Relaxed structures from a DFT study of these cases:
- a layer of atomic H on the Al-terminated RuAl(100) surface; 9.8 H atoms/nm²
- subsurface interstitial H under the Al-terminated RuAl(100) surface
- inward diffusion of H at the Al-terminated RuAl(100) surface
- outward diffusion of H at the Al-terminated RuAl(100) surface
- the transition state for diffusion of H into the Al-terminated RuAl(100) surface

They can include metastable forms, forms that only their symmetry keeps from distorting, and reference structures, such as a clean host or a free molecule. Many lattices were held, and may come from another functional. Learned potentials proposed many of the starting structures, and made any amorphous part.

A slab (40 Al, 7 H and 32 Ru atoms), relaxed in rev-vdW-DF2 with the first 24 atoms held:
79
Lattice="8.4615 0 0 0 8.4615 0 0 0 25.5" pbc="T T F"
Al 0 0 5.5
Al 4.231 0 5.5
Al 2.115 2.115 5.5
Al 6.346 2.115 5.5
Al 0 4.231 5.5
Al 4.231 4.231 5.5
Al 2.115 6.346 5.5
Al 6.346 6.346 5.5
Ru 2.115 0 6.996
Ru 6.346 0 6.996
Ru 0 2.115 6.996
Ru 4.231 2.115 6.996
Ru 2.115 4.231 6.996
Ru 6.346 4.231 6.996
Ru 0 6.346 6.996
Ru 4.231 6.346 6.996
Al 0 0 8.492
Al 4.231 0 8.492
Al 2.115 2.115 8.492
Al 6.346 2.115 8.492
Al 0 4.231 8.492
Al 4.231 4.231 8.492
Al 2.115 6.346 8.492
Al 6.346 6.346 8.492
Ru 2.115 0 9.985
Ru 6.346 0 9.983
Ru 0 2.114 9.985
Ru 4.231 2.115 9.985
Ru 2.115 4.231 9.984
Ru 6.346 4.231 9.988
Ru 0 6.347 9.985
Ru 4.231 6.347 9.985
Al 4.231 0 11.481
Al 8.461 0 11.481
Al 2.115 2.115 11.478
Al 6.346 2.114 11.478
Al 0 4.231 11.479
Al 4.229 4.231 11.479
Al 2.115 6.347 11.478
Al 6.345 6.348 11.478
Ru 2.115 0 12.984
Ru 6.345 0 12.982
Ru 0.001 2.113 12.969
Ru 4.228 2.113 12.969
Ru 2.114 4.231 12.973
Ru 6.345 4.231 12.959
Ru 0.001 6.349 12.969
Ru 4.228 6.349 12.969
Al 2.114 2.119 14.449
Al 6.345 2.1 14.442
Al 2.114 6.344 14.449
Al 6.345 6.363 14.442
Al 4.234 0.001 14.492
Al 8.456 0.001 14.492
Al 0.016 4.231 14.476
Al 4.211 4.231 14.476
Ru 6.344 4.232 15.929
Ru 2.113 0.001 16.028
Ru 4.232 2.124 15.994
Ru 8.457 2.124 15.994
Ru 2.114 4.231 16.049
Ru 4.232 6.339 15.994
Ru 8.457 6.339 15.994
Ru 6.344 0.001 16.06
Al 2.113 2.12 17.23
Al 6.344 2.178 17.233
Al 2.113 6.342 17.23
Al 6.344 6.285 17.234
Al 4.233 0 17.484
Al 8.456 0.001 17.484
Al 4.298 4.231 17.503
Al 8.391 4.231 17.503
H 2.114 0 17.701
H 6.345 0.001 17.732
H 2.114 4.233 17.722
H 0.028 0.001 19.096
H 4.2 0.001 19.096
H 0.02 4.231 19.115
H 4.209 4.232 19.115

A slab (40 Al, 7 H and 32 Ru atoms), relaxed in rev-vdW-DF2 with the first 24 atoms held:
79
Lattice="8.4615 0 0 0 8.4615 0 0 0 25.5" pbc="T T F"
Al 0 0 5.5
Al 4.231 0 5.5
Al 2.115 2.115 5.5
Al 6.346 2.115 5.5
Al 0 4.231 5.5
Al 4.231 4.231 5.5
Al 2.115 6.346 5.5
Al 6.346 6.346 5.5
Ru 2.115 0 6.996
Ru 6.346 0 6.996
Ru 0 2.115 6.996
Ru 4.231 2.115 6.996
Ru 2.115 4.231 6.996
Ru 6.346 4.231 6.996
Ru 0 6.346 6.996
Ru 4.231 6.346 6.996
Al 0 0 8.492
Al 4.231 0 8.492
Al 2.115 2.115 8.492
Al 6.346 2.115 8.492
Al 0 4.231 8.492
Al 4.231 4.231 8.492
Al 2.115 6.346 8.492
Al 6.346 6.346 8.492
Ru 2.116 0 9.987
Ru 6.346 0 9.986
Ru 0 2.115 9.986
Ru 4.23 2.114 9.986
Ru 2.116 4.23 9.986
Ru 6.346 4.23 9.986
Ru 0.001 6.347 9.984
Ru 4.23 6.347 9.985
Al 0.001 0 11.482
Al 4.231 0.003 11.483
Al 2.117 2.114 11.481
Al 6.344 2.113 11.479
Al 0.001 4.231 11.478
Al 4.229 4.227 11.481
Al 2.114 6.347 11.478
Al 6.347 6.348 11.476
Ru 6.345 0 12.987
Ru 0.001 2.113 12.972
Ru 4.23 2.111 12.993
Ru 2.117 4.231 12.98
Ru 6.343 4.231 12.96
Ru 0.002 6.35 12.968
Ru 4.23 6.35 12.969
Ru 2.12 8.459 12.993
Al 2.129 2.115 14.446
Al 6.331 2.092 14.441
Al 0.017 4.236 14.442
Al 2.116 6.345 14.443
Al 6.349 6.374 14.436
Al 4.24 0.012 14.506
Al 4.206 4.217 14.471
Al 8.458 8.456 14.481
Ru 6.317 4.234 15.911
Ru 2.116 0.005 16.045
Ru -0.001 2.107 15.981
Ru 4.237 6.337 15.991
Ru 0.003 6.355 16.008
Ru 6.354 0.009 16.092
Ru 4.229 2.116 16.105
Ru 2.134 4.224 16.062
Al 2.058 2.111 17.231
Al 6.399 2.192 17.23
Al 8.376 4.236 17.211
Al 2.127 6.347 17.224
Al 6.35 6.287 17.229
Al 4.303 4.309 17.509
Al -0.001 8.446 17.508
Al 4.241 8.363 17.501
H 2.145 0.067 17.723
H 2.16 4.167 17.749
H 6.335 0.082 17.765
H 4.141 2.076 17.778
H 0.047 0.019 19.122
H 4.258 4.204 19.123
H 4.199 8.441 19.114

A slab (40 Al, 7 H and 32 Ru atoms), relaxed in rev-vdW-DF2 with the first 24 atoms held:
79
Lattice="8.4615 0 0 0 8.4615 0 0 0 25.5" pbc="T T F"
Al 0 0 5.5
Al 4.231 0 5.5
Al 2.115 2.115 5.5
Al 6.346 2.115 5.5
Al 0 4.231 5.5
Al 4.231 4.231 5.5
Al 2.115 6.346 5.5
Al 6.346 6.346 5.5
Ru 2.115 0 6.996
Ru 6.346 0 6.996
Ru 0 2.115 6.996
Ru 4.231 2.115 6.996
Ru 2.115 4.231 6.996
Ru 6.346 4.231 6.996
Ru 0 6.346 6.996
Ru 4.231 6.346 6.996
Al 0 0 8.492
Al 4.231 0 8.492
Al 2.115 2.115 8.492
Al 6.346 2.115 8.492
Al 0 4.231 8.492
Al 4.231 4.231 8.492
Al 2.115 6.346 8.492
Al 6.346 6.346 8.492
Ru 2.116 -0.001 9.985
Ru 6.346 0 9.983
Ru 0 2.115 9.984
Ru 4.23 2.115 9.984
Ru 2.116 4.231 9.984
Ru 6.346 4.231 9.988
Ru 0 6.347 9.985
Ru 4.23 6.347 9.985
Al 0.002 0.001 11.481
Al 4.23 0.001 11.479
Al 2.114 2.113 11.479
Al 6.346 2.114 11.477
Al 0.002 4.231 11.478
Al 4.23 4.231 11.479
Al 2.113 6.347 11.48
Al 6.345 6.348 11.477
Ru 0.004 2.112 12.971
Ru 4.224 2.11 12.968
Ru 2.117 4.233 12.976
Ru 6.345 4.233 12.957
Ru 0.003 6.352 12.97
Ru 4.223 6.352 12.967
Ru 2.12 8.457 12.992
Ru 6.344 8.459 12.975
Al 6.347 2.093 14.43
Al 0.025 4.234 14.446
Al 6.338 6.371 14.445
Al 0.004 0.002 14.485
Al 2.115 2.114 14.457
Al 4.203 4.237 14.466
Al 2.117 6.344 14.489
Al 4.23 8.456 14.501
Ru 6.321 4.23 15.894
Ru 6.35 0.007 16.046
Ru 0 2.111 15.996
Ru 4.238 2.122 15.982
Ru 4.223 6.338 16.009
Ru 0.004 6.36 15.991
Ru 2.138 4.256 16.074
Ru 2.114 8.425 16.076
Al 2.133 2.11 17.216
Al 6.341 2.177 17.23
Al 8.386 4.246 17.211
Al 6.341 6.292 17.225
Al 4.301 4.234 17.509
Al 2.12 6.333 17.537
Al 4.245 8.455 17.496
Al 8.45 8.456 17.505
H 6.351 0.02 17.714
H 2.155 4.206 17.742
H 2.11 8.438 17.739
H 8.412 0.049 19.113
H 4.28 0.057 19.104
H 4.316 4.171 19.12
H 2.05 6.298 19.138

A slab (40 Al, 7 H and 32 Ru atoms), relaxed in rev-vdW-DF2 with the first 24 atoms held:
79
Lattice="8.4615 0 0 0 8.4615 0 0 0 25.5" pbc="T T F"
Al 0 0 5.5
Al 4.231 0 5.5
Al 2.115 2.115 5.5
Al 6.346 2.115 5.5
Al 0 4.231 5.5
Al 4.231 4.231 5.5
Al 2.115 6.346 5.5
Al 6.346 6.346 5.5
Ru 2.115 0 6.996
Ru 6.346 0 6.996
Ru 0 2.115 6.996
Ru 4.231 2.115 6.996
Ru 2.115 4.231 6.996
Ru 6.346 4.231 6.996
Ru 0 6.346 6.996
Ru 4.231 6.346 6.996
Al 0 0 8.492
Al 4.231 0 8.492
Al 2.115 2.115 8.492
Al 6.346 2.115 8.492
Al 0 4.231 8.492
Al 4.231 4.231 8.492
Al 2.115 6.346 8.492
Al 6.346 6.346 8.492
Ru 2.116 0 9.986
Ru 6.347 -0.001 9.986
Ru 0 2.114 9.985
Ru 4.23 2.114 9.983
Ru 2.115 4.231 9.985
Ru 6.347 4.231 9.986
Ru 0 6.347 9.988
Ru 4.231 6.347 9.986
Al 4.232 0 11.48
Al 2.114 2.114 11.478
Al 6.347 2.112 11.475
Al 0.001 4.233 11.48
Al 4.229 4.232 11.478
Al 2.113 6.347 11.48
Al 6.349 6.348 11.479
Al 0.002 8.458 11.484
Ru 2.119 0 12.992
Ru 6.346 -0.001 12.987
Ru 0.001 2.11 12.974
Ru 4.229 2.111 12.962
Ru 2.113 4.23 12.981
Ru 6.346 4.229 12.961
Ru 0.002 6.348 12.997
Ru 4.23 6.352 12.968
Al 2.126 2.116 14.441
Al 6.337 2.092 14.435
Al 0.011 4.244 14.45
Al 2.106 6.346 14.448
Al 6.365 6.367 14.44
Al 4.24 0.01 14.496
Al 4.206 4.224 14.458
Al 8.458 8.439 14.487
Ru 6.31 4.232 15.924
Ru 2.113 0 16.045
Ru 0.004 2.091 15.975
Ru 4.236 2.127 16.007
Ru 4.242 6.34 15.964
Ru 2.126 4.24 16.062
Ru 0.014 6.356 16.132
Ru 6.357 8.459 16.09
Al 2.137 2.119 17.224
Al 6.337 2.178 17.232
Al 8.369 4.142 17.198
Al 6.276 6.282 17.227
Al 2.224 6.358 17.231
Al 4.241 0.017 17.489
Al 8.46 0.082 17.517
Al 4.287 4.219 17.52
H 2.067 4.282 17.749
H 2.095 8.407 17.723
H 0.11 6.356 17.82
H 6.369 8.404 17.763
H 0.04 0.044 19.131
H 4.191 4.257 19.136
H 4.197 8.438 19.104

A slab (40 Al, 7 H and 32 Ru atoms), relaxed in rev-vdW-DF2 with the first 24 atoms held:
79
Lattice="8.4615 0 0 0 8.4615 0 0 0 25.5" pbc="T T F"
Al 0 0 5.5
Al 4.231 0 5.5
Al 2.115 2.115 5.5
Al 6.346 2.115 5.5
Al 0 4.231 5.5
Al 4.231 4.231 5.5
Al 2.115 6.346 5.5
Al 6.346 6.346 5.5
Ru 2.115 0 6.996
Ru 6.346 0 6.996
Ru 0 2.115 6.996
Ru 4.231 2.115 6.996
Ru 2.115 4.231 6.996
Ru 6.346 4.231 6.996
Ru 0 6.346 6.996
Ru 4.231 6.346 6.996
Al 0 0 8.492
Al 4.231 0 8.492
Al 2.115 2.115 8.492
Al 6.346 2.115 8.492
Al 0 4.231 8.492
Al 4.231 4.231 8.492
Al 2.115 6.346 8.492
Al 6.346 6.346 8.492
Ru 2.115 0 9.985
Ru 6.347 0.001 9.985
Ru 0 2.114 9.983
Ru 4.228 2.113 9.984
Ru 2.114 4.23 9.985
Ru 6.343 4.234 9.987
Ru 0.001 6.348 9.984
Ru 4.233 6.344 9.987
Al 0.005 0.005 11.481
Al 2.107 2.11 11.477
Al 6.348 2.125 11.47
Al 4.226 4.227 11.481
Al 8.449 4.229 11.472
Al 2.129 6.35 11.474
Al 6.35 6.352 11.48
Al 4.229 8.443 11.474
Ru 6.346 0.023 12.974
Ru 4.224 2.08 12.953
Ru 8.457 2.116 12.98
Ru 2.091 4.23 12.967
Ru 6.339 4.238 12.969
Ru 4.238 6.342 12.991
Ru 0.026 6.353 12.962
Ru 2.123 8.457 12.997
Al 6.338 2.095 14.45
Al 4.125 4.124 14.413
Al 6.44 6.451 14.402
Al 0.004 0.01 14.497
Al 4.242 0.001 14.511
Al 2.106 2.106 14.456
Al 0.009 4.237 14.456
Al 2.117 6.342 14.461
H 5.23 5.316 15.217
Ru 6.32 4.221 15.94
Ru 4.235 2.121 16.023
Ru 8.452 2.119 16.031
Ru 8.458 6.355 16.03
Ru 6.349 -0.001 16.098
Ru 2.133 4.237 16.063
Ru 4.212 6.367 16.062
Ru 2.12 8.454 16.064
Al 2.127 2.115 17.24
Al 8.39 4.238 17.244
Al 6.333 2.166 17.265
Al 2.101 6.346 17.273
Al 6.351 6.293 17.281
Al 4.238 0.031 17.538
Al 8.459 0.011 17.523
Al 4.276 4.209 17.554
H 2.105 0.022 17.738
H 2.13 4.235 17.748
H 6.353 8.453 17.77
H 0.031 0.008 19.138
H 4.205 0.028 19.151
H 4.208 4.214 19.17

A slab (40 Al, 7 H and 32 Ru atoms), relaxed in rev-vdW-DF2 with the first 24 atoms held:
79
Lattice="8.4615 0 0 0 8.4615 0 0 0 25.5" pbc="T T F"
Al 0 0 5.5
Al 4.231 0 5.5
Al 2.115 2.115 5.5
Al 6.346 2.115 5.5
Al 0 4.231 5.5
Al 4.231 4.231 5.5
Al 2.115 6.346 5.5
Al 6.346 6.346 5.5
Ru 2.115 0 6.996
Ru 6.346 0 6.996
Ru 0 2.115 6.996
Ru 4.231 2.115 6.996
Ru 2.115 4.231 6.996
Ru 6.346 4.231 6.996
Ru 0 6.346 6.996
Ru 4.231 6.346 6.996
Al 0 0 8.492
Al 4.231 0 8.492
Al 2.115 2.115 8.492
Al 6.346 2.115 8.492
Al 0 4.231 8.492
Al 4.231 4.231 8.492
Al 2.115 6.346 8.492
Al 6.346 6.346 8.492
Ru 6.359 0.001 9.979
Ru 0 2.116 9.991
Ru 4.231 2.127 9.977
Ru 2.111 4.229 9.989
Ru 6.348 4.231 9.993
Ru 4.228 6.341 9.99
Ru 8.46 6.343 9.988
Ru 2.11 8.459 9.991
Al 4.265 0.031 11.391
Al 2.117 2.118 11.484
Al 6.346 2.112 11.49
Al 4.226 4.21 11.481
Al 8.459 4.228 11.491
Al 2.102 6.336 11.481
Al 6.352 6.351 11.483
Al 8.444 8.457 11.484
Ru 2.067 0.018 13.009
Ru 0.004 2.103 12.989
Ru 4.227 2.095 12.99
Ru 2.111 4.225 12.995
Ru 6.337 4.233 12.973
Ru 4.246 6.303 12.984
Ru 8.457 6.347 12.992
H 3.641 7.876 13.015
Ru 6.333 8.46 13.008
Al 8.437 -0.001 14.525
Al 2.119 2.123 14.48
Al 6.35 2.096 14.468
Al 0.012 4.226 14.472
Al 4.203 4.212 14.498
Al 2.109 6.333 14.479
Al 6.351 6.369 14.473
Al 4.281 0.035 14.639
Ru 6.313 4.231 15.934
Ru 0.005 2.105 16.047
Ru 4.238 6.337 16.035
Ru 0.003 6.356 16.044
Ru 2.115 0 16.063
Ru 6.365 0.002 16.145
Ru 4.242 2.134 16.06
Ru 2.133 4.23 16.084
Al 8.376 4.232 17.242
Al 2.133 2.112 17.271
Al 6.349 2.191 17.281
Al 2.136 6.349 17.263
Al 6.342 6.274 17.273
Al 4.238 8.459 17.547
Al 0.011 -0.001 17.556
Al 4.292 4.242 17.556
H 2.121 0.001 17.736
H 6.363 0.005 17.814
H 2.126 4.237 17.768
H 0.075 0.001 19.17
H 4.224 4.255 19.173
H 4.18 8.449 19.159

A slab (40 Al, 7 H and 32 Ru atoms), relaxed in rev-vdW-DF2 with the first 24 atoms held:
79
Lattice="8.4615 0 0 0 8.4615 0 0 0 25.5" pbc="T T F"
Al 0 0 5.5
Al 4.231 0 5.5
Al 2.115 2.115 5.5
Al 6.346 2.115 5.5
Al 0 4.231 5.5
Al 4.231 4.231 5.5
Al 2.115 6.346 5.5
Al 6.346 6.346 5.5
Ru 2.115 0 6.996
Ru 6.346 0 6.996
Ru 0 2.115 6.996
Ru 4.231 2.115 6.996
Ru 2.115 4.231 6.996
Ru 6.346 4.231 6.996
Ru 0 6.346 6.996
Ru 4.231 6.346 6.996
Al 0 0 8.492
Al 4.231 0 8.492
Al 2.115 2.115 8.492
Al 6.346 2.115 8.492
Al 0 4.231 8.492
Al 4.231 4.231 8.492
Al 2.115 6.346 8.492
Al 6.346 6.346 8.492
Ru 2.116 0 9.99
Ru 6.346 0.003 9.985
Ru -0.001 2.116 9.987
Ru 4.233 2.113 9.983
Ru 2.112 4.231 9.984
Ru 6.347 4.23 9.988
Ru 0.002 6.344 9.983
Ru 4.23 6.346 9.988
Al 4.24 0.009 11.478
Al 2.119 2.127 11.474
Al 6.349 2.117 11.486
Al 4.226 4.211 11.472
Al 8.459 4.229 11.486
Al 2.104 6.339 11.475
Al 6.363 6.354 11.47
Al 8.448 8.458 11.477
Ru 2.085 0.032 12.988
Ru 6.348 0.003 12.999
Ru 0.009 2.106 12.984
Ru 4.23 2.111 12.983
Ru 2.113 4.226 12.988
Ru 6.339 4.239 12.968
Ru 4.263 6.314 12.957
Ru 8.458 6.35 12.985
H 3.205 7.423 13.65
Al 8.45 -0.001 14.512
Al 2.123 2.128 14.475
Al 6.356 2.103 14.461
Al 0.009 4.225 14.466
Al 4.203 4.226 14.487
Al 2.045 6.273 14.504
Al 6.354 6.377 14.467
Al 4.322 0.08 14.584
Ru 6.315 4.236 15.923
Ru 2.12 0.002 16.044
Ru 0.008 2.108 16.038
Ru 4.237 6.346 16.014
Ru 6.372 0.007 16.135
Ru 4.244 2.144 16.052
Ru 2.134 4.227 16.095
Ru 8.459 6.358 16.054
Al 8.372 4.23 17.243
Al 2.135 2.105 17.266
Al 6.351 2.196 17.272
Al 6.329 6.279 17.267
Al 2.141 6.356 17.26
Al 0.016 0.006 17.548
Al 4.242 0.003 17.523
Al 4.296 4.253 17.546
H 2.13 8.456 17.715
H 6.367 0.01 17.805
H 2.127 4.234 17.776
H 4.178 8.446 19.137
H 0.091 0.013 19.162
H 4.243 4.274 19.164

A slab (40 Al, 7 H and 32 Ru atoms), relaxed in rev-vdW-DF2 with the first 24 atoms held:
79
Lattice="8.4615 0 0 0 8.4615 0 0 0 25.5" pbc="T T F"
Al 0 0 5.5
Al 4.231 0 5.5
Al 2.115 2.115 5.5
Al 6.346 2.115 5.5
Al 0 4.231 5.5
Al 4.231 4.231 5.5
Al 2.115 6.346 5.5
Al 6.346 6.346 5.5
Ru 2.115 0 6.996
Ru 6.346 0 6.996
Ru 0 2.115 6.996
Ru 4.231 2.115 6.996
Ru 2.115 4.231 6.996
Ru 6.346 4.231 6.996
Ru 0 6.346 6.996
Ru 4.231 6.346 6.996
Al 0 0 8.492
Al 4.231 0 8.492
Al 2.115 2.115 8.492
Al 6.346 2.115 8.492
Al 0 4.231 8.492
Al 4.231 4.231 8.492
Al 2.115 6.346 8.492
Al 6.346 6.346 8.492
Ru 2.117 0.001 9.985
Ru 0.002 2.116 9.984
Ru 4.227 2.115 9.984
Ru 2.115 4.231 9.986
Ru 6.346 4.231 9.984
Ru 0 6.345 9.984
Ru 4.23 6.348 9.985
Ru 6.344 8.46 9.995
Al 4.219 0.001 11.48
Al 2.112 2.118 11.483
Al 6.343 2.122 11.466
Al 0.004 4.23 11.481
Al 4.225 4.233 11.48
Al 2.115 6.345 11.479
Al 6.345 6.335 11.475
Al 0.012 8.46 11.472
Ru 2.104 0 12.987
Ru 6.351 0.004 12.951
Ru 4.228 2.11 12.977
Ru 8.457 2.109 12.983
Ru 2.114 4.233 12.985
Ru 6.344 4.215 12.95
Ru 0.001 6.352 12.981
Ru 4.228 6.355 12.976
Al 6.361 6.272 14.435
Al 0.02 0.002 14.503
Al 4.142 0.019 14.51
Al 2.112 2.12 14.46
Al 6.343 2.117 14.457
Al 0.014 4.229 14.458
Al 4.206 4.233 14.473
Al 2.115 6.348 14.461
H 6.016 8.126 14.549
Ru 6.307 4.226 15.93
Ru 4.239 2.122 16.022
Ru 8.457 2.105 16.033
Ru 4.242 6.35 16.024
Ru 8.455 6.364 16.033
Ru 2.103 0.003 16.068
Ru 2.134 4.235 16.066
Ru 6.362 0.015 16.205
Al 8.379 4.234 17.227
Al 2.133 2.12 17.252
Al 6.336 2.209 17.284
Al 2.135 6.349 17.252
Al 6.337 6.262 17.272
Al 4.218 0.004 17.541
Al 4.282 4.237 17.536
Al 0.017 0 17.568
H 2.12 0.009 17.74
H 2.127 4.238 17.747
H 6.363 0.035 17.867
H 0.086 0.008 19.18
H 4.163 0.011 19.154
H 4.212 4.237 19.154

A slab (40 Al, 7 H and 32 Ru atoms), relaxed in rev-vdW-DF2 with the first 24 atoms held:
79
Lattice="8.4615 0 0 0 8.4615 0 0 0 25.5" pbc="T T F"
Al 0 0 5.5
Al 4.231 0 5.5
Al 2.115 2.115 5.5
Al 6.346 2.115 5.5
Al 0 4.231 5.5
Al 4.231 4.231 5.5
Al 2.115 6.346 5.5
Al 6.346 6.346 5.5
Ru 2.115 0 6.996
Ru 6.346 0 6.996
Ru 0 2.115 6.996
Ru 4.231 2.115 6.996
Ru 2.115 4.231 6.996
Ru 6.346 4.231 6.996
Ru 0 6.346 6.996
Ru 4.231 6.346 6.996
Al 0 0 8.492
Al 4.231 0 8.492
Al 2.115 2.115 8.492
Al 6.346 2.115 8.492
Al 0 4.231 8.492
Al 4.231 4.231 8.492
Al 2.115 6.346 8.492
Al 6.346 6.346 8.492
Ru 6.334 0.001 9.978
Ru -0.001 2.127 9.977
Ru 4.231 2.116 9.991
Ru 2.12 4.229 9.988
Ru 6.345 4.23 9.992
Ru 0.002 6.341 9.99
Ru 4.232 6.343 9.988
Ru 2.121 8.46 9.992
Al 8.427 0.033 11.393
Al 2.111 2.118 11.483
Al 6.348 2.112 11.491
Al 0.005 4.21 11.479
Al 4.233 4.227 11.493
Al 2.127 6.335 11.48
Al 6.342 6.35 11.481
Al 4.251 8.456 11.48
Ru 2.175 0.018 13.01
Ru 0.005 2.097 12.995
Ru 4.227 2.099 12.982
Ru 2.117 4.224 12.993
Ru 6.356 4.233 12.972
Ru 4.236 6.349 12.986
Ru 8.445 6.299 12.991
H 0.612 7.861 13.001
Ru 6.358 8.458 13.008
Al 2.119 2.123 14.479
Al 6.343 2.095 14.466
Al 0.019 4.208 14.484
Al 4.21 4.225 14.485
Al 2.13 6.33 14.479
Al 6.341 6.369 14.473
Al 4.264 8.459 14.543
Al 8.419 0.033 14.616
Ru 6.316 4.23 15.932
Ru 4.239 2.12 16.036
Ru 4.24 6.337 16.035
Ru 0.003 6.352 16.042
Ru 6.346 0.001 16.143
Ru 0.002 2.115 16.065
Ru 2.133 4.228 16.085
Ru 2.117 8.46 16.058
Al 2.142 2.11 17.269
Al 6.337 2.19 17.278
Al 8.374 4.239 17.258
Al 2.137 6.349 17.261
Al 6.342 6.272 17.273
Al 4.293 4.229 17.542
Al 4.231 8.459 17.541
Al 0.005 8.458 17.556
H 2.115 8.46 17.731
H 6.351 0.005 17.812
H 2.131 4.235 17.767
H 4.232 4.23 19.16
H 0.068 8.447 19.168
H 4.167 8.459 19.154

A slab (40 Al, 7 H and 32 Ru atoms), relaxed in rev-vdW-DF2 with the first 24 atoms held:
79
Lattice="8.4615 0 0 0 8.4615 0 0 0 25.5" pbc="T T F"
Al 0 0 5.5
Al 4.231 0 5.5
Al 2.115 2.115 5.5
Al 6.346 2.115 5.5
Al 0 4.231 5.5
Al 4.231 4.231 5.5
Al 2.115 6.346 5.5
Al 6.346 6.346 5.5
Ru 2.115 0 6.996
Ru 6.346 0 6.996
Ru 0 2.115 6.996
Ru 4.231 2.115 6.996
Ru 2.115 4.231 6.996
Ru 6.346 4.231 6.996
Ru 0 6.346 6.996
Ru 4.231 6.346 6.996
Al 0 0 8.492
Al 4.231 0 8.492
Al 2.115 2.115 8.492
Al 6.346 2.115 8.492
Al 0 4.231 8.492
Al 4.231 4.231 8.492
Al 2.115 6.346 8.492
Al 6.346 6.346 8.492
Ru 6.343 0.003 9.989
Ru 0.001 2.115 9.985
Ru 4.233 2.112 9.986
Ru 2.115 4.231 9.984
Ru 6.347 4.232 9.986
Ru -0.001 6.347 9.983
Ru 4.228 6.347 9.985
Ru 2.115 8.46 9.987
Al 2.127 2.116 11.474
Al 6.349 2.116 11.48
Al 0.004 4.235 11.476
Al 4.226 4.218 11.474
Al 2.108 6.343 11.478
Al 6.348 6.363 11.473
Al 4.228 8.459 11.485
Al 8.448 8.459 11.478
Ru 6.347 4.257 12.945
Ru 6.339 0.007 13.009
Ru 0.023 2.114 12.963
Ru 4.234 2.104 12.986
Ru 2.115 4.227 12.985
Ru 4.226 6.328 12.956
Ru 8.457 6.353 12.982
Ru 2.091 8.459 12.978
Al 6.422 2.18 14.387
Al 4.147 8.376 14.439
Al 8.456 0.004 14.497
Al 2.117 2.111 14.459
Al 0.018 4.236 14.458
Al 4.21 4.231 14.471
Al 2.111 6.337 14.458
Al 6.338 6.368 14.455
H 5.288 1.03 15.351
Ru 6.31 4.228 15.921
Ru 8.459 2.101 16.028
Ru 4.239 6.338 16.023
Ru 8.458 6.363 16.033
Ru 2.116 0.002 16.052
Ru 4.223 2.136 16.053
Ru 2.142 4.219 16.074
Ru 6.374 8.439 16.155
Al 8.38 4.233 17.222
Al 2.13 6.343 17.243
Al 2.108 2.107 17.266
Al 6.358 2.204 17.283
Al 6.338 6.251 17.274
Al 4.22 8.424 17.547
Al 0.023 0.004 17.553
Al 4.292 4.253 17.551
H 2.125 -0.001 17.728
H 2.115 4.247 17.756
H 6.368 8.433 17.823
H 0.089 0.001 19.166
H 4.22 4.242 19.168
H 4.169 8.444 19.159

A slab (40 Al, 7 H and 32 Ru atoms), relaxed in rev-vdW-DF2 with the first 24 atoms held:
79
Lattice="8.4615 0 0 0 8.4615 0 0 0 25.5" pbc="T T F"
Al 0 0 5.5
Al 4.231 0 5.5
Al 2.115 2.115 5.5
Al 6.346 2.115 5.5
Al 0 4.231 5.5
Al 4.231 4.231 5.5
Al 2.115 6.346 5.5
Al 6.346 6.346 5.5
Ru 2.115 0 6.996
Ru 6.346 0 6.996
Ru 0 2.115 6.996
Ru 4.231 2.115 6.996
Ru 2.115 4.231 6.996
Ru 6.346 4.231 6.996
Ru 0 6.346 6.996
Ru 4.231 6.346 6.996
Al 0 0 8.492
Al 4.231 0 8.492
Al 2.115 2.115 8.492
Al 6.346 2.115 8.492
Al 0 4.231 8.492
Al 4.231 4.231 8.492
Al 2.115 6.346 8.492
Al 6.346 6.346 8.492
Ru 2.115 0 9.986
Ru 0 2.115 9.985
Ru 4.23 2.115 9.984
Ru 2.114 4.231 9.985
Ru 6.348 4.231 9.987
Ru 0 6.345 9.984
Ru 4.231 6.348 9.986
Ru 6.345 8.461 9.988
Al 4.23 0.001 11.479
Al 8.454 -0.001 11.476
Al 2.111 2.116 11.477
Al 6.35 2.112 11.477
Al 0.002 4.228 11.479
Al 4.231 4.237 11.472
Al 2.116 6.344 11.478
Al 6.348 6.346 11.48
Ru 0.001 2.108 12.981
Ru 4.229 2.13 12.957
Ru 2.116 4.23 12.98
Ru 6.349 4.227 12.96
Ru 0.005 6.346 12.974
Ru 4.232 6.346 12.974
Ru 2.092 8.46 12.978
Ru 6.35 8.459 12.997
Al 4.187 0.044 14.373
Al 6.343 2.086 14.446
Al 6.362 6.356 14.437
Al 2.124 2.11 14.455
Al 0.022 4.224 14.455
Al 4.209 4.224 14.467
Al 2.118 6.344 14.453
Al 0.001 8.452 14.499
Ru 6.317 4.224 15.908
Ru 0.006 2.085 16.025
Ru 4.25 2.109 16.034
Ru 0.009 6.348 16.025
Ru 4.236 6.31 16.045
H 4.791 7.879 15.98
Ru 2.146 4.226 16.06
Ru 2.137 8.441 16.068
Ru 6.376 0 16.153
Al 2.13 2.115 17.234
Al 8.384 4.217 17.217
Al 6.358 2.203 17.262
Al 6.373 6.236 17.274
Al 2.123 6.327 17.261
Al 4.302 4.197 17.548
Al 4.208 0.121 17.642
Al 0.035 8.449 17.551
H 2.137 4.207 17.745
H 2.129 8.397 17.745
H 6.382 8.415 17.823
H 4.226 4.192 19.163
H 0.095 8.437 19.164
H 4.219 8.432 19.238
